Relaxed surfaces of ZnIr2Pt2 (R-3m)

Miller indices refer to the conventional cell with roughly a = 2.7 Å, c = 65.8 Å. A slab's termination, or an adsorbate's site, needn't be the most stable one. Unless it was free, the lattice is the bulk crystal's, which may come from another functional.

A (0001) slab (4 Ir, 4 Pt and 2 Zn atoms), relaxed in RPBE:
10
Lattice="2.7877 0 0 -1.3939 2.4142 0 0 0 34.1902" pbc="T T F"
Pt 0 0 7.192
Zn 0 1.609 9.297
Pt 1.394 0.805 11.438
Ir 0 0 13.788
Ir 0 1.609 15.985
Ir 1.394 0.805 18.206
Ir 0 0 20.402
Pt 0 1.609 22.752
Zn 1.394 0.805 24.893
Pt 0 0 26.998

A (0001) slab with H added as an adsorbate (1 H, 28 Ir, 28 Pt and 14 Zn atoms), relaxed in RPBE with the first 35 atoms held:
71
Lattice="-1.3939 7.2427 0 -6.9693 2.4142 0 0 0 34.1902" pbc="T T F"
Pt 0 0 5.942
Pt -4.182 2.414 5.942
Pt -1.394 2.414 5.942
Pt -5.575 4.828 5.942
Pt -2.788 4.828 5.942
Pt -6.969 7.243 5.942
Pt -4.182 7.243 5.942
Zn -2.788 1.609 8.047
Zn -6.969 4.024 8.047
Zn -4.182 4.024 8.047
Zn -1.394 4.024 8.047
Zn -5.575 6.438 8.047
Zn -2.788 6.438 8.047
Zn -6.969 8.852 8.047
Pt -1.394 0.805 10.188
Pt -5.575 3.219 10.188
Pt -2.788 3.219 10.188
Pt -6.969 5.633 10.188
Pt -4.182 5.633 10.188
Pt -1.394 5.633 10.188
Pt -5.575 8.047 10.188
Ir 0 0 12.538
Ir -4.182 2.414 12.538
Ir -1.394 2.414 12.538
Ir -5.575 4.828 12.538
Ir -2.788 4.828 12.538
Ir -6.969 7.243 12.538
Ir -4.182 7.243 12.538
Ir -2.788 1.609 14.735
Ir -6.969 4.024 14.735
Ir -4.182 4.024 14.735
Ir -1.394 4.024 14.735
Ir -5.575 6.438 14.735
Ir -2.788 6.438 14.735
Ir -6.969 8.852 14.735
Ir -1.393 0.805 16.954
Ir -5.575 3.219 16.955
Ir -2.788 3.219 16.954
Ir -6.97 5.633 16.955
Ir -4.182 5.634 16.955
Ir -1.394 5.633 16.954
Ir -5.575 8.047 16.954
Ir -0.001 0 19.149
Ir -5.575 4.828 19.149
Ir -2.788 4.828 19.149
Ir -6.969 7.243 19.149
Ir -4.18 2.414 19.152
Ir -1.395 2.413 19.152
Ir -4.182 7.244 19.152
Pt -2.788 1.609 21.518
Pt -6.971 4.023 21.495
Pt -4.18 4.023 21.495
Pt -1.396 4.023 21.496
Pt -5.575 6.439 21.495
Pt -2.787 6.44 21.496
Pt -6.968 8.851 21.496
Zn -5.579 3.217 23.619
Zn -6.969 5.637 23.619
Zn -4.178 5.631 23.619
Zn -1.394 5.633 23.624
Zn -1.394 0.805 23.65
Zn -2.787 3.219 23.65
Zn -5.575 8.048 23.65
Pt -5.575 4.828 25.727
Pt -2.789 4.846 25.738
Pt -6.984 7.233 25.738
Pt -8.347 9.649 25.738
Pt -4.219 2.436 25.796
Pt -1.356 2.436 25.796
Pt -4.182 7.199 25.796
H -2.788 1.609 26.621

A (0001) slab with H added as an adsorbate (1 H, 28 Ir, 28 Pt and 14 Zn atoms), relaxed in RPBE with the first 35 atoms held:
71
Lattice="-1.3939 7.2427 0 -6.9693 2.4142 0 0 0 34.1902" pbc="T T F"
Pt 0 0 5.942
Pt -4.182 2.414 5.942
Pt -1.394 2.414 5.942
Pt -5.575 4.828 5.942
Pt -2.788 4.828 5.942
Pt -6.969 7.243 5.942
Pt -4.182 7.243 5.942
Zn -2.788 1.609 8.047
Zn -6.969 4.024 8.047
Zn -4.182 4.024 8.047
Zn -1.394 4.024 8.047
Zn -5.575 6.438 8.047
Zn -2.788 6.438 8.047
Zn -6.969 8.852 8.047
Pt -1.394 0.805 10.188
Pt -5.575 3.219 10.188
Pt -2.788 3.219 10.188
Pt -6.969 5.633 10.188
Pt -4.182 5.633 10.188
Pt -1.394 5.633 10.188
Pt -5.575 8.047 10.188
Ir 0 0 12.538
Ir -4.182 2.414 12.538
Ir -1.394 2.414 12.538
Ir -5.575 4.828 12.538
Ir -2.788 4.828 12.538
Ir -6.969 7.243 12.538
Ir -4.182 7.243 12.538
Ir -2.788 1.609 14.735
Ir -6.969 4.024 14.735
Ir -4.182 4.024 14.735
Ir -1.394 4.024 14.735
Ir -5.575 6.438 14.735
Ir -2.788 6.438 14.735
Ir -6.969 8.852 14.735
Ir -1.394 0.806 16.957
Ir -5.576 3.219 16.955
Ir -2.788 3.218 16.957
Ir -6.969 5.634 16.955
Ir -4.181 5.632 16.955
Ir -1.394 5.633 16.955
Ir -5.575 8.047 16.957
Ir -5.575 4.828 19.149
Ir -4.182 2.414 19.151
Ir -1.394 2.415 19.151
Ir -2.787 4.829 19.151
Ir -6.97 7.243 19.151
Ir -4.181 7.243 19.151
Ir -1.394 7.242 19.151
Pt -2.788 1.609 21.491
Pt -6.969 4.024 21.491
Pt -4.182 4.023 21.491
Pt -1.394 4.026 21.5
Pt -5.575 6.438 21.491
Pt -2.786 6.437 21.5
Pt -6.971 8.851 21.5
Zn -1.394 0.801 23.627
Zn -5.576 3.215 23.627
Zn -2.785 3.221 23.627
Zn -6.972 5.636 23.627
Zn -4.178 5.634 23.627
Zn -5.579 8.049 23.627
Zn -1.394 5.633 23.659
Pt -4.166 2.426 25.733
Pt -1.392 2.395 25.733
Pt -5.575 4.828 25.727
Pt -4.2 7.25 25.733
Pt -6.969 2.453 25.8
Pt -2.821 4.809 25.8
Pt -6.936 7.223 25.8
H -1.394 5.633 26.641

A (0001) slab with H added as an adsorbate (1 H, 28 Ir, 28 Pt and 14 Zn atoms), relaxed in RPBE with the first 35 atoms held:
71
Lattice="-1.3939 7.2427 0 -6.9693 2.4142 0 0 0 34.1902" pbc="T T F"
Pt 0 0 5.942
Pt -4.182 2.414 5.942
Pt -1.394 2.414 5.942
Pt -5.575 4.828 5.942
Pt -2.788 4.828 5.942
Pt -6.969 7.243 5.942
Pt -4.182 7.243 5.942
Zn -2.788 1.609 8.047
Zn -6.969 4.024 8.047
Zn -4.182 4.024 8.047
Zn -1.394 4.024 8.047
Zn -5.575 6.438 8.047
Zn -2.788 6.438 8.047
Zn -6.969 8.852 8.047
Pt -1.394 0.805 10.188
Pt -5.575 3.219 10.188
Pt -2.788 3.219 10.188
Pt -6.969 5.633 10.188
Pt -4.182 5.633 10.188
Pt -1.394 5.633 10.188
Pt -5.575 8.047 10.188
Ir 0 0 12.538
Ir -4.182 2.414 12.538
Ir -1.394 2.414 12.538
Ir -5.575 4.828 12.538
Ir -2.788 4.828 12.538
Ir -6.969 7.243 12.538
Ir -4.182 7.243 12.538
Ir -2.788 1.609 14.735
Ir -6.969 4.024 14.735
Ir -4.182 4.024 14.735
Ir -1.394 4.024 14.735
Ir -5.575 6.438 14.735
Ir -2.788 6.438 14.735
Ir -6.969 8.852 14.735
Ir -1.393 0.802 16.951
Ir -5.578 3.219 16.951
Ir -2.788 3.219 16.961
Ir -6.969 5.635 16.956
Ir -4.183 5.632 16.956
Ir -1.392 5.635 16.951
Ir -5.574 8.047 16.956
Ir 0 0 19.147
Ir -4.178 2.416 19.15
Ir -1.397 2.417 19.15
Ir -5.573 4.83 19.149
Ir -2.788 4.825 19.15
Ir -6.969 7.239 19.149
Ir -4.184 7.244 19.149
Pt -2.784 1.608 21.51
Pt -6.971 4.027 21.476
Pt -4.185 4.021 21.51
Pt -1.394 4.028 21.51
Pt -5.575 6.438 21.507
Pt -2.79 6.435 21.476
Pt -6.966 8.852 21.476
Zn -1.37 0.79 23.635
Zn -5.6 3.205 23.635
Zn -2.788 3.219 23.648
Zn -6.972 5.633 23.644
Zn -4.18 5.631 23.644
Zn -1.393 5.662 23.635
Zn -5.574 8.05 23.644
Pt -4.179 2.416 25.751
Pt -1.397 2.416 25.751
Pt -5.575 4.831 25.75
Pt -2.787 4.825 25.751
Pt -6.967 7.241 25.75
Pt -4.184 7.242 25.75
Pt 0 0 25.875
H 0 0 27.464

A (0001) slab with O2H added as an adsorbate (1 H, 28 Ir, 2 O, 28 Pt and 14 Zn atoms), relaxed in RPBE with the first 35 atoms held:
73
Lattice="-1.3939 7.2427 0 -6.9693 2.4142 0 0 0 34.1902" pbc="T T F"
Pt 0 0 5.942
Pt -4.182 2.414 5.942
Pt -1.394 2.414 5.942
Pt -5.575 4.828 5.942
Pt -2.788 4.828 5.942
Pt -6.969 7.243 5.942
Pt -4.182 7.243 5.942
Zn -2.788 1.609 8.047
Zn -6.969 4.024 8.047
Zn -4.182 4.024 8.047
Zn -1.394 4.024 8.047
Zn -5.575 6.438 8.047
Zn -2.788 6.438 8.047
Zn -6.969 8.852 8.047
Pt -1.394 0.805 10.188
Pt -5.575 3.219 10.188
Pt -2.788 3.219 10.188
Pt -6.969 5.633 10.188
Pt -4.182 5.633 10.188
Pt -1.394 5.633 10.188
Pt -5.575 8.047 10.188
Ir 0 0 12.538
Ir -4.182 2.414 12.538
Ir -1.394 2.414 12.538
Ir -5.575 4.828 12.538
Ir -2.788 4.828 12.538
Ir -6.969 7.243 12.538
Ir -4.182 7.243 12.538
Ir -2.788 1.609 14.735
Ir -6.969 4.024 14.735
Ir -4.182 4.024 14.735
Ir -1.394 4.024 14.735
Ir -5.575 6.438 14.735
Ir -2.788 6.438 14.735
Ir -6.969 8.852 14.735
Ir -1.396 0.804 16.953
Ir -5.576 3.219 16.956
Ir -2.788 3.22 16.955
Ir -6.97 5.632 16.954
Ir -4.182 5.635 16.952
Ir -1.393 5.633 16.954
Ir -5.574 8.047 16.953
Ir -6.964 2.414 19.149
Ir -4.184 2.419 19.149
Ir -1.393 2.416 19.146
Ir -2.788 4.827 19.145
Ir -6.971 7.244 19.145
Ir -4.182 7.243 19.145
Ir -5.579 4.825 19.15
Pt -2.79 1.613 21.477
Pt -6.975 4.02 21.509
Pt -4.183 4.03 21.508
Pt -1.394 4.025 21.496
Pt -5.577 6.436 21.478
Pt -2.785 6.439 21.476
Pt -6.964 8.85 21.509
Zn -5.572 3.22 23.639
Zn -2.796 3.224 23.631
Zn -6.97 5.625 23.629
Zn -1.389 5.639 23.63
Zn -1.438 0.781 23.651
Zn -4.182 5.687 23.652
Zn -5.529 8.025 23.654
Pt -6.959 2.42 25.735
Pt -4.188 2.426 25.738
Pt -1.39 2.428 25.727
Pt -5.58 4.824 25.737
Pt -2.781 4.825 25.729
Pt -6.983 7.243 25.729
Pt -4.183 7.25 25.842
O -4.167 7.112 27.965
O -4.625 8.31 28.625
H -5.484 8.01 28.988
